Relaxed structures from a DFT study of these cases:
- interstitial Cl in Al3Y (P63/mmc)
- off-center Cl on Y's site in Al3Y (P63/mmc)
- Cl on Al's site in Al3Y (P63/mmc)

They can include metastable forms and reference structures, such as a clean host or a free molecule. Learned potentials proposed many of the starting structures, and made any amorphous part.

A periodic cell (Al216ClY72), relaxed in r2SCAN:
289
Lattice="0 0 18.274 18.8951 0 0 -9.4475 16.3636 0" pbc="T T T"
Al 17.802 0.364 1.142
Al 13.869 0.735 1.142
Al 1.47 0.77 1.142
Al 4.942 0.793 1.142
Al 7.68 0.792 1.142
Al 11.189 0.776 1.142
Cl 16.636 2.332 1.142
Y 6.31 3.634 1.142
Y 0.086 3.686 1.142
Y 12.549 3.657 1.142
Al 3.189 3.884 1.142
Al 9.442 3.887 1.142
Al 15.514 4.326 1.142
Al -1.747 6.343 1.142
Al 1.809 6.274 1.142
Al 4.551 6.264 1.142
Al 8.068 6.255 1.142
Al 10.825 6.266 1.142
Al 14.193 6.512 1.142
Y 3.153 9.103 1.142
Y 9.45 9.092 1.142
Y -3.133 9.152 1.142
Al 0.009 9.338 1.142
Al 6.301 9.314 1.142
Al 12.597 9.303 1.142
Al -4.942 11.692 1.142
Al -1.358 11.712 1.142
Al 1.377 11.709 1.142
Al 4.938 11.688 1.142
Al 7.69 11.696 1.142
Al 11.206 11.713 1.142
Y -6.237 14.529 1.142
Y -0.008 14.541 1.142
Y 6.292 14.493 1.142
Al 9.587 14.49 1.142
Al -3.133 14.786 1.142
Al 3.117 14.757 1.142
Al 6.308 1.584 3.432
Al 12.578 1.58 3.436
Y 3.176 1.82 3.432
Y 9.444 1.828 3.43
Al 1.819 4.687 3.423
Al 4.544 4.674 3.43
Al 8.07 4.668 3.433
Al 10.807 4.673 3.441
Al 9.434 7.042 3.434
Al -3.182 7.092 3.428
Al 3.171 7.053 3.43
Y 0.015 7.295 3.432
Y 6.307 7.278 3.438
Al -4.931 10.122 3.438
Al -1.362 10.129 3.435
Al 1.377 10.125 3.432
Al 4.928 10.109 3.433
Al 7.666 10.104 3.434
Al 11.231 10.12 3.431
Al -6.296 12.487 3.438
Al 0.007 12.504 3.433
Al 6.302 12.477 3.441
Y -3.149 12.727 3.423
Y 3.156 12.719 3.43
Al -8.046 15.516 3.428
Al -4.506 15.574 3.435
Al -1.764 15.572 3.433
Al 1.758 15.561 3.431
Al 4.508 15.558 3.436
Al 0.068 1.511 3.455
Al 14.325 4.701 3.464
Al -1.807 4.758 3.455
Y 12.551 7.295 3.488
Y 9.444 12.676 3.488
Al 8.085 15.51 3.464
Y 15.709 1.797 3.564
Al 1.4 0.775 5.716
Al 4.934 0.789 5.716
Al 7.676 0.793 5.716
Al 11.198 0.782 5.718
Al 13.914 0.76 5.738
Al 17.555 0.764 5.741
Y -0.01 3.63 5.671
Y 6.298 3.634 5.718
Y 12.59 3.634 5.727
Al 3.152 3.874 5.711
Al 9.437 3.868 5.72
Al 15.738 3.912 5.741
Al 1.782 6.248 5.711
Al 4.525 6.249 5.716
Al 8.064 6.247 5.722
Al 10.796 6.24 5.733
Al -1.778 6.279 5.716
Al 14.372 6.277 5.729
Y -3.15 9.113 5.726
Y 3.147 9.091 5.718
Y 9.451 9.093 5.719
Al 0.002 9.333 5.716
Al 6.293 9.315 5.722
Al 12.603 9.338 5.733
Al -4.918 11.706 5.72
Al -1.369 11.708 5.714
Al 1.375 11.706 5.716
Al 4.92 11.693 5.72
Al 7.653 11.684 5.733
Al 11.239 11.7 5.733
Y -6.28 14.534 5.726
Y -0.011 14.539 5.726
Y 6.293 14.541 5.727
Al -3.142 14.778 5.714
Al 3.127 14.762 5.718
Al 9.473 14.763 5.729
Al 0.008 1.591 7.996
Al 6.3 1.585 7.998
Al 12.583 1.577 8.007
Y 3.154 1.82 7.995
Y 9.442 1.819 8.004
Y 15.742 1.816 7.982
Al -1.768 4.666 7.996
Al 1.767 4.657 7.987
Al 4.514 4.66 7.996
Al 8.068 4.662 7.999
Al 10.811 4.662 8.003
Al 14.375 4.671 8.007
Al -3.147 7.046 8.001
Al 3.144 7.034 7.996
Al 9.437 7.04 8.002
Y 0.003 7.276 7.995
Y 6.29 7.268 8.006
Y 12.59 7.275 8.003
Al -4.924 10.121 8.005
Al -1.366 10.121 8
Al 1.373 10.118 7.998
Al 4.923 10.111 7.999
Al 7.666 10.108 8.002
Al 11.228 10.119 8.006
Al -6.293 12.493 8.005
Al 0.003 12.491 8.001
Al 6.294 12.486 8.003
Y -3.144 12.73 8.001
Y 3.147 12.722 8.004
Y 9.446 12.72 8.003
Al -8.068 15.57 8.001
Al -4.515 15.575 8
Al -1.778 15.575 8.001
Al 1.767 15.566 8
Al 4.508 15.563 8.007
Al 8.084 15.568 8.007
Al 1.374 0.794 10.279
Al 4.926 0.792 10.279
Al 7.666 0.793 10.279
Al 11.22 0.789 10.279
Al 13.969 0.792 10.279
Al 17.521 0.798 10.279
Y 0 3.636 10.279
Y 6.291 3.636 10.279
Y 12.596 3.637 10.279
Al 3.142 3.869 10.279
Al 9.44 3.872 10.279
Al 15.75 3.865 10.279
Al -1.775 6.248 10.279
Al 1.772 6.241 10.279
Al 4.51 6.24 10.279
Al 8.071 6.245 10.279
Al 10.812 6.246 10.279
Al 14.379 6.251 10.279
Y -3.145 9.095 10.279
Y 3.146 9.085 10.279
Y 9.448 9.091 10.279
Al 0 9.325 10.279
Al 6.295 9.322 10.279
Al 12.6 9.327 10.279
Al -4.923 11.703 10.279
Al -1.369 11.701 10.279
Al 1.371 11.697 10.279
Al 4.925 11.694 10.279
Al 7.666 11.695 10.279
Al 11.229 11.703 10.279
Y -6.292 14.547 10.279
Y -0.007 14.541 10.279
Y 6.298 14.544 10.279
Al -3.148 14.782 10.279
Al 3.144 14.777 10.279
Al 9.453 14.782 10.279
Al 0.008 1.591 12.562
Al 6.3 1.585 12.56
Al 12.583 1.577 12.551
Y 3.154 1.82 12.563
Y 9.442 1.819 12.554
Y 15.742 1.816 12.576
Al -1.768 4.666 12.562
Al 1.767 4.657 12.571
Al 4.514 4.66 12.562
Al 8.068 4.662 12.559
Al 10.811 4.662 12.555
Al 14.375 4.671 12.551
Al -3.147 7.046 12.557
Al 3.144 7.034 12.562
Al 9.437 7.04 12.557
Y 0.003 7.276 12.563
Y 6.29 7.268 12.552
Y 12.59 7.275 12.555
Al -4.924 10.121 12.553
Al -1.366 10.121 12.558
Al 1.373 10.118 12.56
Al 4.923 10.111 12.559
Al 7.666 10.108 12.557
Al 11.228 10.119 12.553
Al -6.293 12.493 12.553
Al 0.003 12.491 12.558
Al 6.294 12.486 12.555
Y -3.144 12.73 12.557
Y 3.147 12.722 12.554
Y 9.446 12.72 12.555
Al -8.068 15.57 12.557
Al -4.515 15.575 12.558
Al -1.778 15.575 12.558
Al 1.767 15.566 12.559
Al 4.508 15.563 12.551
Al 8.084 15.568 12.551
Al 1.4 0.775 14.842
Al 4.934 0.789 14.843
Al 7.676 0.793 14.842
Al 11.198 0.782 14.841
Al 13.914 0.76 14.82
Al 17.555 0.764 14.817
Y 6.298 3.634 14.84
Y 12.59 3.634 14.831
Al 3.152 3.874 14.847
Al 9.437 3.868 14.838
Al 15.738 3.912 14.817
Al 1.782 6.248 14.847
Al 4.525 6.249 14.842
Al 8.064 6.247 14.836
Al 10.796 6.24 14.825
Al -1.778 6.279 14.842
Al 14.372 6.277 14.829
Y -3.15 9.113 14.832
Y 3.147 9.091 14.84
Y 9.451 9.093 14.839
Al 0.002 9.333 14.843
Al 6.293 9.315 14.836
Al 12.603 9.338 14.826
Al -4.918 11.706 14.838
Al -1.369 11.708 14.844
Al 1.375 11.706 14.842
Al 4.92 11.693 14.838
Al 7.653 11.684 14.825
Al 11.239 11.7 14.826
Y -6.28 14.534 14.832
Y -0.011 14.539 14.833
Y 6.293 14.541 14.831
Al -3.142 14.778 14.844
Al 3.127 14.762 14.841
Al 9.473 14.763 14.829
Y -0.01 3.63 14.887
Y 15.709 1.797 16.994
Al 0.068 1.511 17.104
Al 6.308 1.584 17.126
Al 12.578 1.58 17.123
Y 3.176 1.82 17.127
Y 9.444 1.828 17.128
Al 1.819 4.687 17.135
Al 4.544 4.674 17.128
Al 8.07 4.668 17.125
Al 10.807 4.673 17.118
Al 14.325 4.701 17.094
Al -1.807 4.758 17.104
Al 9.434 7.042 17.124
Al -3.182 7.092 17.131
Al 3.171 7.053 17.128
Y 0.015 7.295 17.127
Y 6.307 7.278 17.121
Y 12.551 7.295 17.071
Al -4.931 10.122 17.12
Al -1.362 10.129 17.123
Al 1.377 10.125 17.126
Al 4.928 10.109 17.125
Al 7.666 10.104 17.124
Al 11.231 10.12 17.127
Al -6.296 12.487 17.12
Al 0.007 12.504 17.125
Al 6.302 12.477 17.118
Y -3.149 12.727 17.136
Y 3.156 12.719 17.128
Y 9.444 12.676 17.071
Al -8.046 15.516 17.131
Al 8.085 15.51 17.094
Al -4.506 15.574 17.123
Al -1.764 15.572 17.125
Al 1.758 15.561 17.128
Al 4.508 15.558 17.123

A periodic cell (Al216ClY71), relaxed in r2SCAN:
288
Lattice="0 0 18.274 18.8951 0 0 -9.4475 16.3636 0" pbc="T T T"
Cl -0.776 3.188 0.095
Al 1.414 0.782 1.146
Al 4.942 0.775 1.14
Al 7.68 0.788 1.141
Al 11.224 0.79 1.148
Y 6.27 3.631 1.14
Al 3.033 3.8 1.117
Al 9.437 3.869 1.146
Al 1.658 6.181 1.117
Al 4.444 6.202 1.131
Al 8.061 6.24 1.143
Al 10.815 6.25 1.15
Al -1.765 6.288 1.146
Y 3.131 9.069 1.14
Y 9.446 9.09 1.142
Al -0.007 9.347 1.14
Al 6.285 9.315 1.143
Al 12.596 9.316 1.149
Al -4.935 11.696 1.144
Al -1.365 11.722 1.143
Al 1.373 11.712 1.141
Al 4.921 11.693 1.146
Al 7.671 11.695 1.15
Al 11.217 11.705 1.149
Y 0.01 14.551 1.139
Al -3.127 14.775 1.143
Al 3.147 14.78 1.148
Al 13.961 0.788 1.158
Y 12.575 3.646 1.152
Al 14.334 6.313 1.167
Y -3.147 9.123 1.17
Y -6.269 14.531 1.17
Y 6.295 14.522 1.152
Al 9.485 14.712 1.167
Al 17.546 0.659 1.251
Al 15.643 3.957 1.251
Al 1.593 4.556 3.342
Al 6.308 1.575 3.421
Al 12.59 1.582 3.434
Al -0.004 1.706 3.356
Y 3.172 1.779 3.444
Y 9.451 1.818 3.429
Al -1.674 4.599 3.356
Al 4.433 4.626 3.4
Al 8.06 4.655 3.423
Al 10.807 4.666 3.434
Al -3.144 7.021 3.428
Al 3.074 6.981 3.4
Al 9.425 7.037 3.429
Y 6.254 7.247 3.411
Y -0.022 7.312 3.444
Al -4.934 10.12 3.438
Al -1.367 10.143 3.433
Al 1.369 10.13 3.421
Al 4.912 10.107 3.423
Al 7.657 10.098 3.429
Al 11.223 10.116 3.433
Al -6.3 12.485 3.438
Al 0.004 12.51 3.431
Al 6.295 12.481 3.434
Y -3.151 12.726 3.429
Y 3.15 12.731 3.429
Al -8.088 15.585 3.428
Al -4.496 15.563 3.433
Al -1.76 15.567 3.431
Al 1.773 15.569 3.431
Al 4.516 15.567 3.434
Y 15.717 1.802 3.451
Al 14.345 4.676 3.47
Y 12.569 7.288 3.457
Y 9.447 12.696 3.457
Al 8.073 15.54 3.47
Al 1.354 0.788 5.701
Al 4.944 0.779 5.713
Al 7.679 0.793 5.712
Al 11.223 0.79 5.717
Al 13.961 0.787 5.719
Al 17.529 0.785 5.707
Y 6.27 3.633 5.69
Y 12.584 3.636 5.722
Al 3.11 3.863 5.692
Al 9.43 3.866 5.711
Al 15.743 3.879 5.707
Al -1.789 6.233 5.701
Al 1.751 6.216 5.692
Al 4.484 6.225 5.692
Al 8.055 6.242 5.705
Al 10.792 6.242 5.719
Al 14.368 6.252 5.719
Y -3.143 9.092 5.709
Y 3.132 9.068 5.69
Y 9.443 9.089 5.714
Al -0.002 9.347 5.713
Al 6.284 9.309 5.705
Al 12.596 9.33 5.723
Al -4.925 11.702 5.718
Al -1.37 11.715 5.715
Al 1.377 11.708 5.712
Al 4.914 11.688 5.711
Al 7.653 11.68 5.719
Al 11.229 11.698 5.723
Y 0.007 14.549 5.722
Y 6.292 14.535 5.722
Y -6.294 14.55 5.709
Al -3.136 14.775 5.715
Al 3.147 14.779 5.717
Al 9.449 14.772 5.719
Y -0.027 3.621 5.762
Al -0.001 1.561 8
Al 6.302 1.588 7.99
Al 12.602 1.584 8.001
Y 3.147 1.813 7.979
Y 9.453 1.819 8.001
Y 15.753 1.822 7.991
Al -1.798 4.673 8
Al 1.778 4.663 7.991
Al 4.511 4.657 7.981
Al 8.061 4.658 7.987
Al 10.805 4.664 7.998
Al 14.365 4.666 7.995
Al -3.157 7.045 7.994
Al 3.139 7.033 7.981
Al 9.431 7.037 7.995
Y -0.006 7.273 7.979
Y 6.285 7.265 7.988
Y 12.582 7.271 7.992
Al -4.928 10.114 7.995
Al -1.369 10.124 7.993
Al 1.377 10.118 7.99
Al 4.915 10.107 7.987
Al 7.661 10.104 7.995
Al 11.222 10.116 7.999
Al -6.302 12.493 7.995
Al 0.006 12.496 7.996
Al 6.293 12.479 7.998
Y -3.149 12.728 8.001
Y 3.152 12.732 8.001
Y 9.439 12.715 7.992
Al -8.074 15.561 7.994
Al -4.514 15.57 7.993
Al -1.772 15.575 7.996
Al 1.784 15.575 8
Al 4.524 15.576 8.001
Al 8.074 15.562 7.995
Al 1.38 0.781 10.271
Al 4.933 0.792 10.269
Al 7.676 0.794 10.277
Al 11.238 0.797 10.283
Al 13.981 0.799 10.285
Al 17.527 0.781 10.276
Y -0.001 3.636 10.272
Y 6.297 3.637 10.274
Y 12.592 3.641 10.279
Al 3.155 3.872 10.264
Al 9.444 3.873 10.28
Al 15.738 3.879 10.276
Al 4.519 6.245 10.268
Al 8.072 6.242 10.275
Al 10.814 6.248 10.283
Al -1.783 6.259 10.271
Al 1.781 6.251 10.264
Al 14.365 6.253 10.276
Y -3.148 9.102 10.275
Y 3.149 9.09 10.274
Y 9.44 9.087 10.279
Al 0.003 9.331 10.269
Al 6.293 9.324 10.275
Al 12.591 9.319 10.281
Al -4.936 11.696 10.275
Al -1.365 11.709 10.275
Al 1.376 11.705 10.277
Al 4.927 11.697 10.28
Al 7.669 11.695 10.283
Al 11.217 11.699 10.281
Y -6.289 14.541 10.275
Y 6.3 14.539 10.279
Y 0.013 14.553 10.277
Al -3.139 14.782 10.275
Al 3.16 14.788 10.283
Al 9.449 14.768 10.276
Al 0.01 1.565 12.54
Y 3.164 1.824 12.55
Al -1.788 4.681 12.54
Al 1.804 4.678 12.533
Al -3.156 7.054 12.547
Y 0.012 7.282 12.55
Al -8.066 15.558 12.547
Al 6.312 1.584 12.556
Al 12.614 1.596 12.573
Y 9.459 1.819 12.562
Y 15.765 1.829 12.562
Al 4.533 4.67 12.554
Al 8.073 4.661 12.565
Al 10.82 4.663 12.57
Al 14.374 4.671 12.563
Al 3.162 7.045 12.554
Al 9.442 7.037 12.567
Y 6.305 7.276 12.55
Y 12.591 7.27 12.577
Al -4.934 10.113 12.556
Al -1.362 10.132 12.55
Al 1.379 10.129 12.556
Al 4.924 10.116 12.565
Al 7.666 10.114 12.567
Al 11.218 10.113 12.563
Al -6.306 12.489 12.556
Al 0.006 12.505 12.558
Al 6.299 12.493 12.57
Y -3.153 12.725 12.552
Y 3.156 12.737 12.562
Y 9.443 12.724 12.577
Al -4.503 15.572 12.55
Al -1.764 15.571 12.558
Al 1.796 15.583 12.564
Al 4.54 15.581 12.573
Al 8.083 15.567 12.563
Y 0.021 3.649 14.745
Al 1.419 0.783 14.791
Al 4.954 0.775 14.829
Al 7.686 0.789 14.843
Al 11.244 0.803 14.85
Y 6.294 3.63 14.847
Al 3.159 3.879 14.826
Al 9.443 3.869 14.849
Al 8.061 6.247 14.85
Al -1.761 6.292 14.791
Al 1.789 6.251 14.826
Al 4.529 6.251 14.846
Y -3.143 9.118 14.827
Y 3.142 9.091 14.847
Al 6.291 9.312 14.85
Al 12.595 9.335 14.848
Al -0.001 9.357 14.829
Al -4.927 11.701 14.845
Al -1.368 11.723 14.84
Al 1.377 11.717 14.843
Al 4.923 11.698 14.849
Al 11.232 11.694 14.848
Y -6.271 14.538 14.827
Y 0.02 14.557 14.842
Al -3.128 14.772 14.84
Al 3.168 14.791 14.85
Al 13.993 0.806 14.859
Al 17.547 0.82 14.86
Y 12.613 3.65 14.867
Al 15.782 3.877 14.86
Al 10.802 6.242 14.852
Al 14.414 6.243 14.866
Y 9.445 9.089 14.851
Al 7.658 11.688 14.852
Y 6.319 14.552 14.867
Al 9.464 14.816 14.866
Al 0.162 1.466 17.06
Al 6.314 1.573 17.129
Al 12.611 1.591 17.145
Y 3.209 1.782 17.086
Y 9.457 1.818 17.131
Al 1.753 4.648 17.117
Al 4.494 4.65 17.125
Al 8.065 4.657 17.135
Al 10.804 4.664 17.136
Al -1.798 4.862 17.06
Al 3.125 7.022 17.125
Al 9.433 7.035 17.135
Al -3.176 7.153 17.146
Y -0.001 7.342 17.086
Y 6.277 7.26 17.147
Y 12.59 7.266 17.125
Al -4.918 10.111 17.132
Al -1.379 10.139 17.129
Al 1.37 10.136 17.129
Al 4.916 10.111 17.135
Al 7.66 10.107 17.135
Al 11.233 10.121 17.139
Al -6.299 12.504 17.132
Al 0.003 12.511 17.128
Al 6.292 12.479 17.136
Y -3.151 12.726 17.131
Y 3.153 12.736 17.131
Y 9.438 12.725 17.125
Al -7.99 15.491 17.146
Al -4.506 15.554 17.129
Al -1.76 15.565 17.128
Al 1.791 15.58 17.135
Al 4.534 15.581 17.145
Y 15.76 1.827 17.179
Al 14.403 4.674 17.171
Al 8.1 15.591 17.171

A periodic cell (Al216ClY71), relaxed in r2SCAN:
288
Lattice="0 0 18.274 18.8951 0 0 -9.4475 16.3636 0" pbc="T T T"
Al 4.932 0.787 1.142
Al 7.678 0.778 1.142
Al 11.236 0.796 1.142
Al 13.972 0.794 1.142
Al 1.433 0.878 1.142
Al 17.574 0.924 1.142
Al 3.224 3.597 1.142
Y 6.324 3.63 1.142
Y 12.633 3.648 1.142
Al 15.885 3.848 1.142
Al 9.465 3.865 1.142
Cl 0.815 4.107 1.142
Al 4.375 6.162 1.142
Al 8.077 6.24 1.142
Al 10.82 6.248 1.142
Al 14.446 6.226 1.142
Al -1.672 6.257 1.142
Al 1.578 6.448 1.142
Y -3.142 9.096 1.142
Y 3.156 9.116 1.142
Y 9.453 9.094 1.142
Al -0.002 9.332 1.142
Al 6.293 9.33 1.142
Al 12.6 9.327 1.142
Al -4.925 11.702 1.142
Al -1.372 11.723 1.142
Al 1.364 11.715 1.142
Al 4.93 11.719 1.142
Al 7.672 11.701 1.142
Al 11.228 11.703 1.142
Y -6.29 14.549 1.142
Y 0.016 14.555 1.142
Y 6.326 14.571 1.142
Al -3.131 14.769 1.142
Al 3.158 14.787 1.142
Al 9.466 14.852 1.142
Al 6.32 1.561 3.426
Al 12.604 1.588 3.423
Al 0.03 1.731 3.402
Y 9.455 1.815 3.424
Y 15.738 1.813 3.447
Al -1.635 4.615 3.402
Al 4.408 4.603 3.394
Al 8.084 4.659 3.422
Al 10.824 4.661 3.422
Al 14.438 4.653 3.418
Al -3.114 7.024 3.426
Al 3.041 6.97 3.394
Al 9.44 7.04 3.422
Y 6.228 7.232 3.391
Y 12.615 7.261 3.412
Al -4.924 10.117 3.427
Al 1.362 10.147 3.426
Al 4.928 10.126 3.422
Al 7.667 10.11 3.422
Al 11.228 10.119 3.425
Al -1.375 10.15 3.429
Al -6.297 12.496 3.427
Al 0 12.519 3.431
Al 6.299 12.498 3.422
Y -3.152 12.726 3.43
Y 3.15 12.735 3.424
Y 9.447 12.749 3.412
Al -8.071 15.609 3.426
Al -4.494 15.552 3.429
Al -1.755 15.558 3.431
Al 1.786 15.576 3.428
Al 4.528 15.576 3.423
Al 8.1 15.631 3.418
Y 3.206 1.745 3.529
Al 1.621 4.572 3.526
Y -0.035 7.359 3.529
Al 1.35 0.778 5.73
Al 4.967 0.765 5.733
Al 7.689 0.788 5.716
Al 11.235 0.798 5.712
Al 13.971 0.793 5.712
Al 17.535 0.792 5.711
Y 6.273 3.632 5.683
Y 12.605 3.643 5.698
Al 9.444 3.868 5.706
Al 15.752 3.881 5.711
Al -1.8 6.235 5.73
Al 4.479 6.222 5.689
Al 8.066 6.243 5.693
Al 10.811 6.249 5.702
Al 14.371 6.247 5.708
Y -3.142 9.094 5.71
Y 3.133 9.072 5.683
Y 9.444 9.089 5.708
Al 6.29 9.318 5.693
Al 12.594 9.322 5.705
Al -0.003 9.374 5.733
Al -4.929 11.7 5.714
Al -1.374 11.729 5.72
Al 1.377 11.72 5.716
Al 4.922 11.699 5.706
Al 7.668 11.693 5.702
Al 11.221 11.701 5.705
Y 6.308 14.549 5.698
Y -6.292 14.551 5.71
Y 0.018 14.556 5.722
Al -3.126 14.764 5.72
Al 3.159 14.785 5.712
Al 9.446 14.777 5.708
Y -0.019 3.625 5.812
Al 3.124 3.857 5.758
Al 1.753 6.232 5.758
Al -0.003 1.546 8.019
Al 6.309 1.589 7.996
Al 12.608 1.592 7.994
Y 3.148 1.803 7.995
Y 9.458 1.819 7.999
Y 15.755 1.824 7.992
Al -1.812 4.679 8.019
Al 1.776 4.662 8.037
Al 4.518 4.661 7.993
Al 8.061 4.658 7.984
Al 10.81 4.665 7.988
Al 14.356 4.668 7.993
Al -3.17 7.047 7.998
Al 3.146 7.037 7.993
Al 9.432 7.034 7.988
Y -0.013 7.28 7.995
Y 6.287 7.266 7.978
Y 12.577 7.273 7.993
Al -4.933 10.112 7.993
Al -1.37 10.131 8.001
Al 1.381 10.124 7.996
Al 4.916 10.107 7.984
Al 7.659 10.106 7.988
Al 11.221 10.115 7.992
Al -6.306 12.49 7.993
Al 0.007 12.503 7.998
Al 6.295 12.484 7.988
Y -3.153 12.725 8.01
Y 3.156 12.736 7.999
Y 9.438 12.71 7.993
Al -8.079 15.549 7.998
Al -4.508 15.566 8.001
Al -1.765 15.573 7.998
Al 1.791 15.579 7.998
Al 4.533 15.577 7.994
Al 8.072 15.553 7.993
Al 1.372 0.77 10.279
Al 4.933 0.792 10.279
Al 7.676 0.797 10.279
Al 11.239 0.796 10.279
Al 13.981 0.799 10.279
Al 17.516 0.769 10.279
Y -0.018 3.626 10.279
Y 6.294 3.635 10.279
Y 12.581 3.642 10.279
Al 3.149 3.862 10.279
Al 9.436 3.875 10.279
Al 15.722 3.876 10.279
Al 4.515 6.243 10.279
Al 8.059 6.243 10.279
Al 10.801 6.247 10.279
Al -1.796 6.258 10.279
Al 1.77 6.251 10.279
Al 14.357 6.253 10.279
Y -3.151 9.1 10.279
Y 3.146 9.088 10.279
Y 9.438 9.085 10.279
Al 0.004 9.331 10.279
Al 6.287 9.313 10.279
Al 12.589 9.321 10.279
Al -4.941 11.693 10.279
Al -1.362 11.708 10.279
Al 1.379 11.704 10.279
Al 4.925 11.689 10.279
Al 7.662 11.685 10.279
Al 11.217 11.696 10.279
Y -6.291 14.539 10.279
Y 6.295 14.529 10.279
Y 0.014 14.553 10.279
Al -3.138 14.785 10.279
Al 3.16 14.79 10.279
Al 9.444 14.762 10.279
Al -0.003 1.546 12.539
Al -1.812 4.679 12.539
Al 1.776 4.662 12.522
Y -3.153 12.725 12.549
Al 6.309 1.589 12.562
Al 12.608 1.592 12.564
Y 3.148 1.803 12.564
Y 9.458 1.819 12.559
Y 15.755 1.824 12.566
Al 4.518 4.661 12.565
Al 8.061 4.658 12.575
Al 10.81 4.665 12.57
Al 14.356 4.668 12.565
Al -3.17 7.047 12.56
Al 3.146 7.037 12.565
Al 9.432 7.034 12.57
Y -0.013 7.28 12.564
Y 6.287 7.266 12.581
Y 12.577 7.273 12.565
Al -4.933 10.112 12.565
Al -1.37 10.131 12.558
Al 1.381 10.124 12.562
Al 4.916 10.107 12.575
Al 7.659 10.106 12.57
Al 11.221 10.115 12.566
Al -6.306 12.49 12.565
Al 0.007 12.503 12.56
Al 6.295 12.484 12.57
Y 3.156 12.736 12.559
Y 9.438 12.71 12.565
Al -8.079 15.549 12.56
Al -4.508 15.566 12.558
Al -1.765 15.573 12.56
Al 1.791 15.579 12.561
Al 4.533 15.577 12.564
Al 8.072 15.553 12.565
Y -0.019 3.625 14.746
Al 1.35 0.778 14.828
Al 4.967 0.765 14.825
Al 7.689 0.788 14.843
Al 11.235 0.798 14.846
Al 13.971 0.793 14.846
Al 17.535 0.792 14.847
Al 3.124 3.857 14.8
Al 15.752 3.881 14.847
Al -1.8 6.235 14.828
Al 1.753 6.232 14.8
Y -3.142 9.094 14.848
Al -0.003 9.374 14.825
Al -4.929 11.7 14.844
Al -1.374 11.729 14.838
Al 1.377 11.72 14.843
Y -6.292 14.551 14.848
Y 0.018 14.556 14.836
Al -3.126 14.764 14.838
Al 3.159 14.785 14.846
Y 6.273 3.632 14.875
Y 12.605 3.643 14.861
Al 9.444 3.868 14.852
Al 4.479 6.222 14.869
Al 8.066 6.243 14.865
Al 10.811 6.249 14.857
Al 14.371 6.247 14.851
Y 3.133 9.072 14.875
Y 9.444 9.089 14.85
Al 6.29 9.318 14.865
Al 12.594 9.322 14.853
Al 4.922 11.699 14.852
Al 7.668 11.693 14.857
Al 11.221 11.701 14.853
Y 6.308 14.549 14.861
Al 9.446 14.777 14.851
Y 3.206 1.745 17.029
Al 1.621 4.572 17.032
Y -0.035 7.359 17.029
Al 6.32 1.561 17.132
Al 12.604 1.588 17.135
Y 9.455 1.815 17.134
Y 15.738 1.813 17.112
Al 8.084 4.659 17.136
Al 10.824 4.661 17.136
Al 14.438 4.653 17.141
Al -3.114 7.024 17.132
Al 9.44 7.04 17.137
Y 12.615 7.261 17.146
Al -4.924 10.117 17.131
Al 1.362 10.147 17.132
Al 4.928 10.126 17.136
Al 7.667 10.11 17.137
Al 11.228 10.119 17.133
Al -1.375 10.15 17.13
Al -6.297 12.496 17.131
Al 0 12.519 17.127
Al 6.299 12.498 17.136
Y -3.152 12.726 17.129
Y 3.15 12.735 17.134
Y 9.447 12.749 17.146
Al -8.071 15.609 17.132
Al -4.494 15.552 17.13
Al -1.755 15.558 17.127
Al 1.786 15.576 17.131
Al 4.528 15.576 17.135
Al 8.1 15.631 17.141
Al 0.03 1.731 17.156
Al -1.635 4.615 17.156
Al 4.408 4.603 17.164
Al 3.041 6.97 17.164
Y 6.228 7.232 17.167
